Relaxed point defects in Bi3VO7 (P-1)

Each is one defect in a periodic cell, named by the atoms that it adds and removes. Nearby atoms may have rearranged, and its site needn't be the most stable one. Unless it was free, the lattice is the bulk crystal's, which may come from another functional.

N in place of one O atom (Bi24NO55V8, charge -1), loosely relaxed in r2SCAN:
88
Lattice="5.5054 -8.5269 0.0891 5.9641 8.5668 0.0122 0.7191 2.1506 14.0241" pbc="T T T"
Bi 1.445 -1.057 0.572
Bi 7.191 -1.05 0.67
O 3.913 -2.416 0.774
O 9.638 -2.383 0.839
O 5.049 3.418 1.133
O 4.848 -5.12 1.156
O 2.954 0.528 1.207
O 5.88 0.64 1.236
O 5.648 -7.892 1.273
O 8.689 0.559 1.272
Bi 6.772 -6.189 1.906
V 4.326 -3.647 1.893
Bi 6.98 2.364 1.863
V 4.542 4.902 1.86
O 5.608 -3.096 2.91
O 3.18 4.579 2.881
O 8.937 4.587 2.935
O 5.824 5.434 2.883
O 1.939 -1.121 2.974
O 7.693 -1.084 3.049
Bi 3.944 -0.178 3.002
Bi 9.71 -0.139 3.048
O 5.751 -6.498 3.82
O 3.091 1.586 3.801
O 5.969 2.032 3.784
O 8.855 1.616 3.873
Bi 7.284 -2.645 4.4
Bi 7.499 5.903 4.359
Bi 4.312 3.025 4.864
Bi 10.085 3.059 4.901
O 3.142 -1.28 5.321
O 8.861 -1.289 5.405
O 5.87 -1.159 5.407
O 6.089 7.36 5.381
Bi 1.342 0.944 5.517
Bi 7.068 0.963 5.538
O 2.148 3.013 6.17
O 7.851 3.083 6.16
O 5.066 1.592 6.269
O 10.813 1.629 6.326
V 4.703 6.804 6.325
V 4.48 -1.677 6.352
O 4.557 -3.324 6.524
O 4.79 5.146 6.45
O 7.643 5.508 7.578
O 7.364 -3.045 7.737
V 7.724 3.859 7.739
O 1.397 0.484 7.777
O 7.145 0.586 7.828
V 7.486 -4.709 7.856
O 4.33 -0.888 7.916
O 10.056 -0.999 7.989
Bi 5.136 1.218 8.561
Bi 10.928 1.298 8.612
O 6.347 3.343 8.705
O 9.078 3.44 8.731
N 6.132 -5.289 8.829
O 3.361 3.414 8.809
Bi 2.14 -0.897 9.251
Bi 7.885 -0.842 9.254
Bi 4.774 -3.782 9.67
Bi 4.938 4.841 9.712
O 3.368 0.594 10.217
O 6.207 0.136 10.32
O 9.086 0.605 10.336
O 6.483 8.708 10.32
Bi 2.521 2.391 10.954
Bi 8.189 2.369 11.085
O 4.56 3.296 11.098
O 8.973 -2.411 11.197
O 10.161 3.346 11.151
O 6.614 5.385 11.192
O 6.341 -3.304 11.3
O 3.253 -2.267 11.301
Bi 5.182 -0.166 12.232
Bi 5.418 8.402 12.201
V 7.636 -2.707 12.262
V 7.863 5.91 12.273
O 3.472 1.669 12.832
O 6.483 10.142 12.842
O 6.292 1.557 12.887
O 9.17 1.714 12.914
O 7.123 -1.208 12.961
O 7.297 7.375 13.023
O 2.576 4.626 13.321
Bi 4.964 3.258 13.426
O 8.267 4.654 13.386
Bi 10.665 3.318 13.46

N in place of one O atom (Bi24NO55V8, charge +1), loosely relaxed in r2SCAN:
88
Lattice="5.5054 -8.5269 0.0891 5.9641 8.5668 0.0122 0.7191 2.1506 14.0241" pbc="T T T"
O 9.527 -2.453 0.708
O 3.786 -2.407 0.728
Bi 7.212 -1.065 0.706
Bi 1.504 -1.082 0.764
O 5.568 -7.866 1.236
O 4.657 -5.151 1.192
O 8.75 0.542 1.22
O 2.887 0.651 1.212
O 5.869 0.672 1.191
O 5.07 3.44 1.174
Bi 6.659 -6.113 1.808
V 4.606 4.974 1.813
V 4.316 -3.586 1.864
Bi 6.956 2.366 1.87
O 5.79 -3.047 2.59
O 5.98 5.65 2.599
O 7.717 -1.013 3
Bi 4.038 0.069 2.958
O 3.385 4.728 3.019
O 3.115 -3.73 3.092
O 1.974 -0.926 3.069
Bi 9.748 -0.045 3.071
O 5.873 1.946 3.746
O 5.697 -6.515 3.786
O 3.069 1.746 3.818
O 8.818 1.656 3.894
Bi 7.254 -2.611 4.291
Bi 7.479 6.057 4.383
Bi 4.352 3.119 4.901
Bi 10.023 3.101 5
O 6.041 7.593 5.341
O 8.764 -1.258 5.434
O 5.81 -1.152 5.383
Bi 1.312 1.085 5.381
O 3.034 -1.274 5.525
Bi 7.037 0.924 5.548
O 2.142 3.269 5.993
O 7.842 3.068 6.216
O 5.045 1.595 6.289
O 4.937 5.314 6.303
V 4.683 6.947 6.292
V 4.465 -1.687 6.399
O 10.89 1.781 6.437
O 4.575 -3.337 6.534
V 2.185 3.552 7.736
O 7.659 5.437 7.741
O 7.073 0.592 7.83
V 7.744 3.787 7.828
O 2.193 0.939 7.902
O 4.445 -0.983 8.022
O 9.953 -0.969 7.999
O 3.831 3.616 8.218
O 6.818 -3.685 8.501
Bi 5.059 1.268 8.494
N 1.587 2.039 8.554
O 9.169 3.375 8.716
Bi 10.736 1.488 8.923
O 6.419 3.254 8.886
Bi 7.862 -0.872 9.21
Bi 2.196 -0.922 9.277
Bi 4.798 -3.607 9.656
Bi 4.945 4.792 9.8
O 9.06 0.55 10.275
O 6.509 8.71 10.323
O 3.385 0.374 10.489
O 6.382 0.37 10.463
O 11.072 3.075 10.557
O 4.229 3.231 10.986
O 8.935 5.984 10.971
Bi 2.162 2.103 11.104
Bi 7.74 2.073 11.145
O 8.83 -2.405 11.177
O 6.02 -2.713 11.31
O 6.419 4.863 11.579
Bi 5.053 -0.141 12.232
V 7.483 -2.58 12.261
V 7.776 5.704 12.258
Bi 5.293 8.343 12.25
O 6.22 1.634 12.797
O 9.168 1.678 12.815
O 3.47 1.562 12.912
O 7.228 7.216 12.864
O 6.476 9.992 12.904
O 7.228 -1.129 13.118
O 7.732 -3.948 13.295
Bi 4.8 3.301 13.262
Bi 10.712 3.23 13.508
O 8.455 4.709 13.456

N in place of one O atom (Bi24NO55V8, charge +3, atomic moments summing to 1.5 μB), loosely relaxed in r2SCAN:
88
Lattice="5.5054 -8.5269 0.0891 5.9641 8.5668 0.0122 0.7191 2.1506 14.0241" pbc="T T T"
O 3.721 -2.446 0.757
O 9.615 -2.439 0.818
Bi 1.348 -1.117 0.8
Bi 7.324 -1.161 0.883
O 4.902 3.292 1.088
O 5.842 0.455 1.195
O 5.546 -7.872 1.326
O 4.708 -5.139 1.275
O 8.723 0.533 1.272
O 2.8 0.559 1.263
Bi 6.817 2.239 1.847
V 4.552 4.846 1.824
V 4.35 -3.586 1.906
Bi 6.719 -6.158 1.971
O 5.807 -2.972 2.607
O 5.971 5.296 2.682
O 7.759 -1.056 3.043
Bi 3.925 -0.12 3.017
O 3.286 4.632 2.996
O 1.843 -1.04 3.073
Bi 9.801 0.025 3.118
O 3.193 -3.758 3.172
O 5.642 -6.591 3.818
O 3.045 1.642 3.812
O 5.868 1.837 3.763
O 8.771 1.699 3.906
Bi 7.248 -2.608 4.377
Bi 7.468 5.91 4.399
Bi 4.299 3.062 4.85
Bi 10.034 3.092 4.977
O 3.075 -1.298 5.372
O 8.781 -1.226 5.438
O 5.819 -1.103 5.413
O 6.023 7.416 5.394
Bi 1.306 0.905 5.476
Bi 7.049 0.962 5.58
O 2.175 3.143 6.05
O 7.862 3.102 6.241
O 10.788 1.588 6.327
V 4.632 6.886 6.333
V 4.44 -1.635 6.39
O 5.062 1.659 6.364
O 4.718 5.243 6.433
O 4.583 -3.27 6.592
O 7.556 5.549 7.573
V 7.619 -4.678 7.751
O 7.514 -3.013 7.771
O 1.387 0.535 7.775
V 7.714 3.912 7.797
O 4.216 -0.837 7.962
O 7.076 0.574 7.969
O 9.939 -0.885 8.05
Bi 5.076 1.332 8.521
Bi 10.905 1.336 8.557
O 3.494 3.366 8.568
O 6.223 -5.271 8.663
O 6.367 3.357 8.813
O 9.118 3.594 8.779
Bi 2.057 -0.937 9.163
Bi 8.009 -0.861 9.24
Bi 4.957 -3.684 9.673
Bi 4.883 4.83 9.794
O 6.532 8.955 10.337
O 9.172 0.629 10.389
O 3.271 0.353 10.484
N 6.21 0.336 10.843
Bi 8.476 2.595 11.02
O 10.53 3.275 11.032
O 6.689 -3.446 11.094
O 3.431 -2.572 11.118
Bi 2.115 2.104 11.128
O 6.602 5.755 11.131
O 4.361 3.38 11.166
O 9.132 -2.155 11.385
O 6.519 1.082 11.81
Bi 10.663 -0.018 12.124
V 7.993 5.807 12.149
V 7.748 -2.745 12.276
Bi 4.231 -0.51 12.418
O 6.576 10.121 12.847
O 3.419 1.531 12.907
O 9.336 1.694 12.852
O 6.983 -1.512 13.068
O 8.184 4.379 13.066
O 8.133 7.295 13.055
Bi 4.628 3.402 13.402
O 2.713 4.509 13.373
Bi 10.769 3.297 13.569

N in place of one O atom (Bi24NO55V8, atomic moments summing to 0.9 μB), loosely relaxed in r2SCAN:
88
Lattice="5.5054 -8.5269 0.0891 5.9641 8.5668 0.0122 0.7191 2.1506 14.0241" pbc="T T T"
Bi 1.46 -1.054 0.579
Bi 7.189 -1.052 0.654
O 3.912 -2.426 0.776
O 9.676 -2.381 0.82
O 5.06 3.418 1.112
O 4.842 -5.129 1.168
O 2.956 0.55 1.226
O 5.884 0.642 1.241
O 8.691 0.553 1.242
O 5.647 -7.893 1.267
V 4.557 4.898 1.848
Bi 6.756 -6.187 1.906
V 4.335 -3.647 1.9
Bi 6.979 2.37 1.855
O 5.634 -3.092 2.892
O 3.19 4.578 2.862
O 5.84 5.412 2.878
O 3.005 -3.973 2.967
O 1.949 -1.125 2.971
O 7.701 -1.076 3.039
Bi 3.949 -0.179 3.012
Bi 9.716 -0.128 3.025
O 5.735 -6.532 3.845
O 5.948 2.056 3.774
O 3.083 1.567 3.865
O 8.847 1.619 3.859
Bi 7.509 5.896 4.349
Bi 7.286 -2.637 4.378
Bi 4.314 3.035 4.863
Bi 10.061 3.046 4.919
O 3.125 -1.253 5.326
O 6.087 7.392 5.336
O 8.854 -1.252 5.416
O 5.857 -1.16 5.396
Bi 1.338 0.929 5.496
Bi 7.051 0.961 5.515
O 2.128 3 6.197
O 7.856 3.08 6.159
V 4.467 -1.67 6.348
O 5.068 1.616 6.276
V 4.712 6.876 6.312
O 10.79 1.587 6.376
O 4.529 -3.317 6.507
O 4.776 5.228 6.485
O 7.66 5.505 7.595
V 7.739 3.856 7.74
O 7.282 -3.087 7.793
O 1.374 0.428 7.752
O 7.111 0.551 7.788
V 7.457 -4.747 7.875
O 4.315 -0.885 7.92
O 10.06 -0.881 7.983
Bi 5.14 1.233 8.552
Bi 10.951 1.236 8.632
O 6.359 3.337 8.706
O 9.099 3.423 8.721
O 3.347 3.419 8.806
N 6.107 -5.357 8.885
Bi 7.886 -0.833 9.216
Bi 2.176 -0.917 9.253
Bi 4.768 -3.777 9.687
Bi 4.944 4.845 9.718
O 9.153 0.707 10.133
O 3.368 0.597 10.222
O 6.283 0.2 10.337
O 6.452 8.696 10.278
Bi 2.533 2.393 10.988
Bi 8.192 2.39 11.068
O 4.567 3.306 11.1
O 8.993 -2.381 11.197
O 10.141 3.376 11.165
O 6.65 5.379 11.156
O 6.374 -3.321 11.279
O 3.286 -2.28 11.282
Bi 5.202 -0.144 12.232
V 7.886 5.9 12.248
Bi 5.437 8.394 12.237
V 7.651 -2.7 12.254
O 3.493 1.68 12.85
O 6.506 10.137 12.832
O 7.119 -1.207 12.95
O 6.305 1.574 12.899
O 9.183 1.671 12.87
O 7.319 7.373 12.989
O 2.59 4.646 13.328
O 8.268 4.646 13.366
Bi 4.976 3.277 13.452
Bi 10.671 3.309 13.454

N in place of one O atom (Bi24NO55V8, charge +2, atomic moments summing to 0.7 μB), loosely relaxed in r2SCAN:
88
Lattice="5.5054 -8.5269 0.0891 5.9641 8.5668 0.0122 0.7191 2.1506 14.0241" pbc="T T T"
O 3.853 -2.53 0.664
Bi 1.414 -1.133 0.726
Bi 7.32 -1.039 0.745
O 9.773 -2.321 0.909
O 5.977 0.674 1.066
O 5.099 3.43 1.133
O 2.922 0.508 1.2
O 4.783 -5.228 1.295
O 8.757 0.585 1.33
O 5.634 -7.933 1.372
Bi 7.037 2.371 1.849
V 4.364 -3.692 1.903
V 4.626 4.906 1.895
Bi 6.797 -6.237 2.032
O 5.708 -3.091 2.779
O 3.266 4.61 2.93
O 5.935 5.352 2.926
O 3.083 -3.907 3.032
O 1.955 -1.11 3.015
Bi 3.931 -0.134 3.031
O 7.711 -1.018 3.079
Bi 9.767 -0.104 3.119
O 3.057 1.651 3.766
O 5.947 1.89 3.765
O 5.762 -6.518 3.884
O 8.854 1.637 3.95
Bi 7.303 -2.595 4.417
Bi 7.547 5.917 4.429
Bi 4.345 3.069 4.814
Bi 10.078 3.081 4.992
O 3.148 -1.169 5.301
O 8.904 -1.234 5.431
O 5.866 -1.136 5.415
O 6.153 7.446 5.394
Bi 7.07 0.994 5.453
Bi 1.37 0.972 5.59
O 7.826 3.102 6.143
O 2.248 3.143 6.178
O 5.064 1.599 6.272
V 4.768 6.868 6.32
V 4.453 -1.611 6.358
O 10.833 1.626 6.396
O 4.864 5.218 6.375
O 4.434 -3.259 6.545
O 7.242 -2.86 7.498
O 7.621 5.42 7.7
V 7.451 -4.494 7.766
V 7.621 3.771 7.768
O 4.191 -0.804 7.898
O 1.459 0.654 7.882
O 10.181 -0.952 8.036
O 7.493 0.747 7.983
Bi 4.591 1.455 8.419
O 6.052 -5.12 8.647
Bi 10.912 1.269 8.655
O 6.179 3.279 8.655
O 8.958 3.308 8.803
O 3.267 3.856 8.758
N 6.564 0.467 8.926
Bi 8.131 -1.146 9.348
Bi 2.104 -0.913 9.267
Bi 4.552 -3.713 9.606
Bi 5.014 4.767 9.954
O 3.413 0.444 10.316
O 6.512 8.772 10.405
O 9.119 0.446 10.462
O 6.296 -2.652 10.762
Bi 8.373 2.331 11.094
O 4.409 3.125 11.081
O 10.351 3.321 11.093
O 9 6.001 11.095
Bi 2.313 2.163 11.189
O 8.967 -2.4 11.315
O 6.504 4.863 11.719
V 7.419 -2.727 12.09
Bi 5.408 8.41 12.284
V 7.86 5.751 12.368
Bi 4.986 -0.263 12.519
O 6.261 1.409 12.81
O 7.398 -4.261 12.855
O 3.461 1.467 12.904
O 7.359 7.294 12.934
O 6.597 10.101 12.894
O 9.313 1.712 12.955
O 6.972 -1.44 13.123
Bi 5.05 3.143 13.363
Bi 10.826 3.34 13.575
O 8.582 4.782 13.578

One interstitial H atom (Bi24HO56V8, charge +1), loosely relaxed in r2SCAN:
89
Lattice="5.5054 -8.5269 0.0891 5.9641 8.5668 0.0122 0.7191 2.1506 14.0241" pbc="T T T"
Bi 1.458 -1.054 0.682
Bi 7.26 -1.066 0.73
O 4.054 -2.365 0.799
O 9.669 -2.377 0.823
O 5.076 3.426 1.142
O 4.868 -5.116 1.179
O 2.987 0.553 1.213
O 5.904 0.622 1.206
O 5.687 -7.87 1.256
O 8.724 0.564 1.285
Bi 6.987 2.36 1.839
Bi 6.828 -6.184 1.941
V 4.398 -3.648 1.928
V 4.601 4.926 1.86
O 5.918 5.465 2.83
O 3.015 -3.941 2.914
O 3.276 4.621 2.94
O 5.68 -3.181 2.979
O 2.012 -1.074 3.006
Bi 4.013 -0.115 2.998
O 7.721 -1.062 3.068
Bi 9.741 -0.093 3.091
O 5.729 -6.572 3.816
O 3.098 1.642 3.778
O 5.958 2.015 3.787
O 8.842 1.645 3.91
Bi 7.56 5.928 4.364
Bi 7.325 -2.6 4.459
Bi 4.323 3.095 4.803
Bi 10.11 3.079 4.924
O 6.122 7.425 5.311
O 3.161 -1.25 5.383
O 5.895 -1.133 5.453
O 8.877 -1.136 5.451
Bi 1.348 0.95 5.503
Bi 7.093 1.006 5.542
O 2.087 3.117 6.076
O 7.899 3.106 6.191
O 5.022 1.649 6.287
O 10.826 1.641 6.345
V 4.755 6.916 6.297
V 4.501 -1.657 6.4
O 4.772 5.264 6.399
O 4.571 -3.302 6.558
O 7.602 5.559 7.514
O 7.385 -3.039 7.641
V 7.721 3.925 7.743
V 7.481 -4.691 7.765
O 1.403 0.63 7.809
O 7.092 0.673 7.886
O 4.351 -0.872 7.985
O 10.189 -0.875 7.988
Bi 5.089 1.388 8.434
Bi 10.884 1.297 8.621
O 3.378 3.421 8.608
O 6.307 3.402 8.67
O 6.124 -5.217 8.766
O 9.046 3.584 8.807
Bi 7.938 -0.894 9.117
Bi 2.099 -0.849 9.205
H 5.296 -0.875 9.698
Bi 4.857 4.849 9.735
Bi 4.72 -3.746 9.851
O 3.358 0.538 10.249
O 6.02 -0.562 10.291
O 8.946 0.565 10.337
O 6.452 8.767 10.323
O 8.777 -2.427 11.077
Bi 2.436 2.251 11.063
Bi 8.223 2.369 11.142
O 10.242 3.21 11.126
O 4.434 3.278 11.061
O 9.143 6.085 11.145
O 6.457 5.314 11.296
O 6.246 -3.524 11.567
V 7.813 5.834 12.229
Bi 5.437 8.391 12.24
V 7.594 -2.748 12.313
Bi 5.126 -0.252 12.48
O 6.285 1.503 12.763
O 3.462 1.642 12.887
O 9.225 1.672 12.935
O 7.376 7.347 12.944
O 6.542 10.104 12.87
O 7.077 -1.257 13.032
Bi 4.97 3.26 13.375
O 8.238 4.612 13.358
O 2.735 4.682 13.37
Bi 10.742 3.297 13.481

One interstitial H atom (Bi24HO56V8, charge -1), loosely relaxed in r2SCAN:
89
Lattice="5.5054 -8.5269 0.0891 5.9641 8.5668 0.0122 0.7191 2.1506 14.0241" pbc="T T T"
Bi 1.477 -1.127 0.634
O 3.691 -2.576 0.653
O 4.305 6.14 0.747
Bi 7.253 -1.079 0.791
O 5.069 3.39 1.099
O 5.661 -7.923 1.214
O 2.993 0.476 1.237
O 8.762 0.6 1.224
O 4.89 -5.102 1.326
O 5.932 0.614 1.268
V 4.41 -3.531 1.876
Bi 7.061 2.309 1.935
V 4.618 4.862 1.853
Bi 6.741 -6.252 2.014
O 5.773 -2.615 2.461
O 3.208 4.583 2.826
O 5.92 5.279 2.916
O 1.95 -1.103 3.026
O 7.766 -0.987 2.999
Bi 3.97 -0.127 3.079
Bi 9.814 -0.029 3.062
O 3.254 -3.757 3.155
O 8.757 1.686 3.746
O 5.563 -6.902 3.784
O 3.052 1.64 3.826
O 5.914 1.954 3.771
H 5.839 -4.454 4.256
Bi 7.265 -2.629 4.26
Bi 7.535 5.903 4.41
Bi 4.234 -5.43 4.899
Bi 4.322 3.054 4.879
O 3.117 -1.238 5.409
O 5.843 -1.187 5.379
O 8.87 -1.184 5.408
O 6.103 7.383 5.421
Bi 7.064 0.99 5.527
Bi 1.337 0.874 5.565
O 2.204 3.044 6.171
O 7.609 3.135 6.212
O 5.029 1.568 6.26
V 4.673 6.885 6.331
V 4.487 -1.685 6.38
O 10.908 1.678 6.403
O 4.693 5.231 6.485
O 4.476 -3.336 6.557
O 7.344 -3.036 7.644
O 7.509 5.525 7.673
V 7.493 -4.678 7.808
O 1.412 0.53 7.842
O 7.113 0.586 7.835
V 7.631 3.871 7.791
O 4.381 -0.921 7.96
O 10.024 -0.859 7.996
Bi 5.124 1.222 8.548
Bi 10.872 1.235 8.643
O 6.106 -5.23 8.746
O 9.047 3.459 8.716
O 6.299 3.319 8.813
O 3.316 3.485 8.77
Bi 2.123 -0.902 9.263
Bi 7.836 -0.848 9.253
Bi 4.676 -3.746 9.719
Bi 4.902 4.85 9.779
O 6.207 0.175 10.327
O 3.345 0.571 10.289
O 9.067 0.567 10.308
O 6.427 8.623 10.314
Bi 2.469 2.339 11.079
Bi 8.226 2.316 11.136
O 4.472 3.297 11.133
O 10.235 3.258 11.076
O 6.355 -3.327 11.243
O 3.268 -2.451 11.177
O 8.974 -2.391 11.268
O 6.57 5.292 11.265
Bi 5.157 -0.158 12.222
V 7.888 5.821 12.247
V 7.603 -2.73 12.28
Bi 5.432 8.352 12.26
O 6.565 10.083 12.806
O 6.27 1.53 12.922
O 9.288 1.635 12.891
O 3.462 1.658 12.881
O 7.043 -1.256 12.978
O 7.406 7.315 12.969
O 2.507 4.604 13.35
Bi 10.751 3.264 13.447
O 8.307 4.584 13.354
Bi 4.997 3.242 13.477

One interstitial H atom (Bi24HO56V8, charge -3), loosely relaxed in r2SCAN:
89
Lattice="5.5054 -8.5269 0.0891 5.9641 8.5668 0.0122 0.7191 2.1506 14.0241" pbc="T T T"
H 9.008 -3.257 0.566
O 3.742 -2.574 0.592
Bi 1.306 -1.151 0.727
Bi 7.165 -1.093 0.744
O 5.079 3.372 1.077
O 4.885 -5.153 1.211
O 8.771 0.423 1.242
O 2.968 0.533 1.226
O 5.88 0.619 1.227
O 5.643 -7.89 1.343
O 5.236 6.519 1.675
V 4.32 -3.632 1.81
Bi 6.812 -6.185 1.9
V 4.602 4.866 1.897
Bi 6.893 2.431 1.993
O 5.61 -2.833 2.657
O 3.045 -3.943 2.952
O 1.889 -1.169 2.962
O 7.759 -1.088 3.035
O 3.229 4.654 2.984
Bi 3.938 -0.143 3.06
Bi 9.784 -0.136 3.069
O 5.954 4.488 3.292
O 5.774 -6.402 3.82
O 3.028 1.63 3.799
O 5.826 1.706 3.751
O 8.769 1.699 3.828
Bi 7.236 -2.669 4.334
Bi 7.46 5.785 4.353
Bi 4.401 3.086 4.769
Bi 10.007 3.079 4.884
O 3.127 -1.086 5.336
O 8.821 -1.376 5.386
O 5.863 -1.115 5.372
O 6.043 7.289 5.369
Bi 1.299 0.959 5.468
Bi 7.065 0.912 5.551
O 7.782 3.135 6.138
O 2.099 3.025 6.166
V 4.444 -1.587 6.333
O 10.723 1.576 6.295
O 5.125 1.651 6.285
V 4.66 6.78 6.334
O 4.421 -3.25 6.427
O 4.749 5.118 6.528
O 7.283 -3.019 7.587
V 7.673 3.869 7.738
O 7.597 5.533 7.657
V 7.432 -4.666 7.795
O 1.335 0.506 7.777
O 4.322 -0.865 7.949
O 7.105 0.568 7.854
O 9.966 -0.91 7.983
Bi 5.102 1.268 8.543
Bi 10.795 1.181 8.577
O 6.025 -5.225 8.714
O 6.286 3.338 8.706
O 9.026 3.398 8.727
O 3.256 3.528 8.786
Bi 2.107 -0.874 9.226
Bi 7.775 -0.874 9.29
Bi 4.629 -3.753 9.711
Bi 4.944 4.86 9.72
O 3.275 0.625 10.244
O 6.196 0.257 10.335
O 9.042 0.556 10.315
O 6.321 8.552 10.263
O 6.49 -3.225 10.955
Bi 8.132 2.307 11.115
Bi 2.52 2.43 11.1
O 4.527 3.303 11.065
O 10.162 3.305 11.126
O 6.764 5.153 11.106
O 3.358 -2.351 11.264
O 9.086 -2.343 11.312
V 7.618 -2.726 12.177
Bi 5.062 -0.129 12.23
V 7.916 5.816 12.22
Bi 5.339 8.331 12.187
O 3.52 1.641 12.823
O 6.992 -1.311 12.918
O 6.277 1.519 12.914
O 9.157 1.652 12.905
O 7.259 7.276 12.89
O 6.443 10.061 12.874
O 2.392 4.481 13.154
O 8.326 4.625 13.381
Bi 4.997 3.224 13.519
Bi 10.662 3.25 13.493

One interstitial H atom (Bi24HO56V8, charge -2, atomic moments summing to 0.9 μB), loosely relaxed in r2SCAN:
89
Lattice="5.5054 -8.5269 0.0891 5.9641 8.5668 0.0122 0.7191 2.1506 14.0241" pbc="T T T"
H 8.85 -3.206 0.647
O 3.816 -2.533 0.636
Bi 1.325 -1.141 0.712
Bi 7.178 -1.102 0.755
O 4.975 3.309 1.136
O 4.845 -5.163 1.156
O 8.785 0.401 1.228
O 2.942 0.558 1.236
O 5.831 0.596 1.248
O 5.644 -7.887 1.325
O 5.218 6.515 1.57
V 4.369 -3.646 1.808
V 4.545 4.93 1.841
Bi 6.82 -6.185 1.897
Bi 6.804 2.486 1.988
O 5.74 -2.961 2.613
O 1.863 -1.214 2.949
O 3.126 -3.927 2.988
O 7.768 -1.101 3.043
Bi 3.948 -0.119 3.048
Bi 9.772 -0.107 3.067
O 3.252 4.613 3.104
O 6.012 4.498 3.298
O 5.789 1.702 3.747
O 5.754 -6.429 3.807
O 3.022 1.636 3.795
O 8.771 1.69 3.837
Bi 7.263 -2.703 4.32
Bi 7.483 5.758 4.351
Bi 4.406 3.112 4.752
Bi 10.022 3.051 4.894
O 3.114 -1.065 5.345
O 6.035 7.294 5.338
O 8.808 -1.388 5.436
O 5.839 -1.1 5.383
Bi 1.307 0.953 5.469
Bi 7.046 0.901 5.557
O 7.765 3.154 6.138
O 2.037 3.046 6.154
V 4.435 -1.577 6.326
O 5.127 1.636 6.3
O 10.728 1.55 6.299
V 4.677 6.789 6.325
O 4.417 -3.236 6.41
O 4.777 5.143 6.544
O 7.271 -3.044 7.613
O 7.599 5.541 7.641
V 7.681 3.884 7.731
V 7.412 -4.685 7.799
O 1.349 0.529 7.779
O 4.327 -0.865 7.944
O 7.125 0.574 7.855
O 10.022 -0.921 7.975
Bi 5.116 1.272 8.526
Bi 10.802 1.19 8.57
O 6.027 -5.237 8.739
O 6.307 3.349 8.701
O 9.053 3.425 8.677
O 3.264 3.493 8.739
Bi 2.117 -0.858 9.222
Bi 7.787 -0.869 9.29
Bi 4.628 -3.747 9.738
Bi 4.919 4.861 9.696
O 6.212 0.225 10.334
O 3.296 0.617 10.258
O 9.052 0.55 10.324
O 6.345 8.583 10.267
O 6.44 -3.218 11.022
O 4.54 3.308 11.049
Bi 8.13 2.287 11.149
Bi 2.543 2.421 11.107
O 10.161 3.294 11.12
O 6.693 5.271 11.065
O 3.332 -2.368 11.263
O 9.058 -2.355 11.296
V 7.613 -2.721 12.198
Bi 5.09 -0.113 12.232
V 7.878 5.818 12.201
Bi 5.358 8.346 12.168
O 3.546 1.645 12.835
O 7.022 -1.299 12.945
O 6.312 1.543 12.879
O 9.187 1.617 12.9
O 7.275 7.262 12.937
O 6.469 10.065 12.861
O 7.906 -4.026 13.274
O 8.23 4.56 13.299
Bi 5.019 3.246 13.54
Bi 10.68 3.238 13.498

One interstitial H atom (Bi24HO56V8, atomic moments summing to 0.7 μB), loosely relaxed in r2SCAN:
89
Lattice="5.5054 -8.5269 0.0891 5.9641 8.5668 0.0122 0.7191 2.1506 14.0241" pbc="T T T"
Bi 1.478 -1.13 0.613
O 3.707 -2.548 0.678
Bi 7.242 -1.047 0.761
O 4.316 6.179 0.783
O 5.041 3.399 1.109
O 5.644 -7.935 1.248
O 2.97 0.494 1.222
O 5.907 0.635 1.245
O 8.739 0.614 1.247
O 4.887 -5.107 1.28
Bi 6.772 -6.249 1.923
V 4.385 -3.568 1.872
Bi 6.992 2.364 1.89
V 4.61 4.886 1.87
O 5.739 -2.732 2.556
O 3.204 4.618 2.857
O 5.927 5.263 2.922
O 1.942 -1.123 3.007
O 7.753 -0.944 3.043
Bi 9.837 0.015 3.02
O 3.224 -3.834 3.141
Bi 3.948 -0.139 3.057
O 5.627 -6.738 3.773
O 3.061 1.624 3.823
O 8.808 1.696 3.822
O 5.932 1.971 3.768
Bi 7.286 -2.572 4.287
Bi 7.546 5.903 4.416
H 5.845 -4.259 4.645
Bi 4.327 3.038 4.87
Bi 10.114 3.053 4.919
O 8.843 -1.314 5.444
O 3.114 -1.196 5.389
O 5.853 -1.183 5.399
O 6.075 7.372 5.391
Bi 1.324 0.898 5.538
Bi 7.068 0.965 5.536
O 2.167 3.029 6.159
O 7.821 3.108 6.171
O 5.075 1.601 6.272
V 4.693 6.824 6.348
V 4.465 -1.663 6.379
O 10.816 1.627 6.362
O 4.795 5.177 6.526
O 4.437 -3.309 6.551
O 7.346 -3.051 7.634
O 7.588 5.518 7.622
V 7.478 -4.692 7.805
O 1.381 0.531 7.806
O 7.122 0.581 7.834
V 7.693 3.868 7.758
O 4.358 -0.897 7.957
O 10.04 -0.9 8.002
Bi 5.132 1.238 8.561
Bi 10.849 1.218 8.645
O 6.093 -5.239 8.749
O 6.323 3.331 8.732
O 9.057 3.462 8.745
O 3.309 3.468 8.757
Bi 2.12 -0.887 9.236
Bi 7.839 -0.858 9.255
Bi 4.677 -3.747 9.74
Bi 4.91 4.83 9.75
O 6.224 0.186 10.333
O 3.344 0.563 10.264
O 9.074 0.56 10.311
O 6.425 8.648 10.302
Bi 2.476 2.327 11.056
Bi 8.205 2.306 11.124
O 4.5 3.259 11.096
O 10.216 3.261 11.1
O 8.966 -2.426 11.244
O 9.213 6.121 11.179
O 6.34 -3.34 11.268
O 6.56 5.285 11.259
Bi 5.169 -0.173 12.224
V 7.873 5.827 12.236
Bi 5.44 8.36 12.244
V 7.609 -2.743 12.275
O 6.549 10.098 12.807
O 6.284 1.521 12.927
O 3.471 1.639 12.86
O 9.252 1.655 12.91
O 7.072 -1.26 12.97
O 7.386 7.326 12.956
O 2.519 4.584 13.348
Bi 4.981 3.232 13.445
Bi 10.73 3.281 13.434
O 8.289 4.603 13.361
